Relaxed structures from a DFT study of the aqueous cleavage of the Si-N bond of Si(NH2)3-NHSiH3 (a cluster model of silicon nitride) by NH3; 3 further explicit waters

They can include metastable forms and fragments. Learned potentials proposed many of the starting structures.

The reactants' complex (19 H, 5 N, 3 O and 2 Si atoms, singlet), relaxed in B3LYP-D4 in a continuum of water:
29
pbc="F F F"
N -0.137 -1.83 -1.337
Si 1.089 -1.022 -0.414
N 2.732 -1.514 -0.424
N 1.073 0.604 -1.022
N 0.606 -1.212 1.228
Si 1.582 -1.057 2.645
N -2.129 2.159 -1.805
O -2.221 0.433 1.709
O -2.612 -0.428 -0.91
O -0.129 2.204 0.983
H -0.369 -2.782 -1.052
H -0.043 -1.808 -2.353
H 3.008 -2.403 -0.011
H 3.325 -1.293 -1.221
H -2.415 0.07 0.812
H 1.971 1.067 -1.161
H -0.395 -1.1 1.402
H 0.681 -1.094 3.824
H 2.565 -2.165 2.764
H 2.355 0.214 2.688
H -1.627 2.637 -1.053
H -1.535 2.217 -2.636
H -2.964 2.714 -2.003
H -1.497 1.075 1.54
H 0.462 0.812 -1.812
H -1.774 -0.926 -1.082
H -2.448 0.487 -1.282
H 0.525 2.298 1.692
H 0.322 1.642 0.295

The products' complex (19 H, 5 N, 3 O and 2 Si atoms, singlet), relaxed in B3LYP-D4 in a continuum of water:
29
pbc="F F F"
N 1.731 1.614 -0.353
Si 0.061 1.218 -0.658
N -0.704 1.877 -2.076
N 0.681 -0.345 -1.761
N 1.2 -1.881 0.854
Si 0.688 -3.52 0.956
N -0.456 2.905 0.336
O -0.819 0.698 2.923
O -2.426 -1.466 -0.602
O -0.757 0.271 0.368
H 2.457 0.91 -0.463
H 1.984 2.25 0.398
H -0.911 1.291 -2.88
H -1.385 2.629 -2.01
H -0.109 -0.832 -2.194
H 1.13 -1.029 -1.133
H 0.484 -1.136 0.847
H 0.067 -3.933 2.25
H 1.859 -4.406 0.73
H -0.326 -3.753 -0.105
H -1.474 3.014 0.363
H -0.151 2.859 1.312
H -0.073 3.77 -0.058
H -1.611 1.227 3.093
H -0.811 0.553 1.916
H -1.759 -0.795 -0.229
H -1.919 -2.283 -0.717
H 1.341 -0.117 -2.509
H 2.008 -1.589 1.403

An intermediate (19 H, 5 N, 3 O and 2 Si atoms, singlet), relaxed in B3LYP-D4 in a continuum of water:
29
pbc="F F F"
N 2.122 -0.682 1.578
Si 0.515 -0.289 0.238
N 0.367 1.202 1.111
N -0.197 -1.766 0.901
N 1.697 -0.439 -1.047
Si 1.323 -0.638 -2.714
N -1.089 2.537 -1.893
O -3.212 -0.014 0.557
O -1.943 -1.046 2.918
O -0.828 -0.015 -0.818
H 2.838 0.048 1.548
H 2.598 -1.565 1.374
H 0.837 1.408 1.987
H -0.472 1.763 1.002
H -0.873 -2.207 0.277
H -2.92 -0.316 1.442
H 2.681 -0.556 -0.816
H 2.606 -0.917 -3.419
H 0.727 0.561 -3.361
H 0.41 -1.778 -2.997
H -1.646 3.153 -1.296
H -1.538 2.535 -2.811
H -0.181 2.991 -2.015
H 0.43 -2.492 1.246
H -2.374 -0.023 0.029
H 1.804 -0.74 2.55
H -1.247 -1.308 2.238
H -1.548 -0.305 3.402
H -0.887 0.901 -1.212

An intermediate (19 H, 5 N, 3 O and 2 Si atoms, singlet), relaxed in B3LYP-D4 in a continuum of water:
29
pbc="F F F"
N 1.443 -0.572 0.312
Si -0.256 -0.11 0.265
N -0.119 0.619 -1.393
N -1.497 -1.264 -0.201
N -0.695 1.336 1.152
Si -0.969 2.914 0.521
N -0.35 -1.102 2.17
O 2.824 1.567 1.486
O -0.08 -3.339 -1.539
O 0.834 -1.235 -3.188
H 1.739 -1.347 0.901
H 1.883 -0.682 -0.601
H -0.984 0.983 -1.796
H 0.587 1.349 -1.496
H -2.045 -1.013 -1.023
H -2.129 -1.63 0.508
H -0.837 1.271 2.159
H 0.229 3.512 -0.128
H -1.352 3.79 1.661
H -2.065 2.972 -0.485
H -0.172 -2.107 2.088
H 0.342 -0.737 2.832
H -1.263 -1.005 2.622
H 2.134 2.137 1.858
H 2.318 0.816 1.063
H 0.31 -2.737 -2.211
H -0.6 -2.703 -0.982
H 0.453 -0.544 -2.552
H 0.32 -1.138 -4.003

An intermediate (19 H, 5 N, 3 O and 2 Si atoms, singlet), relaxed in B3LYP-D4 in a continuum of water:
29
pbc="F F F"
N -0.126 0.41 -2.677
Si 0.069 0.538 -0.967
N 1.674 0.645 -0.253
N -1.304 0.738 0.078
N -0.013 -1.385 -0.724
Si -1.564 -2.236 -0.956
N 0.124 2.551 -1.199
O -0.332 -0.329 3.352
O 0.735 -1.971 1.692
O 1.33 1.702 2.369
H -0.084 1.198 -3.316
H -0.128 -0.472 -3.178
H 2.318 1.324 -0.658
H 2.183 -0.226 -0.114
H -1.611 1.664 0.364
H -1.437 0.095 0.854
H 0.703 -1.81 -1.325
H -2.321 -1.672 -2.092
H -1.26 -3.662 -1.227
H -2.339 -2.127 0.297
H 0.291 3.028 -0.308
H 0.864 2.861 -1.837
H -0.753 2.926 -1.573
H 0.08 -1.031 2.719
H -0.087 -0.612 4.245
H 0.473 -2.886 1.864
H 0.325 -1.64 0.328
H 1.462 1.339 1.454
H 0.731 1.042 2.789
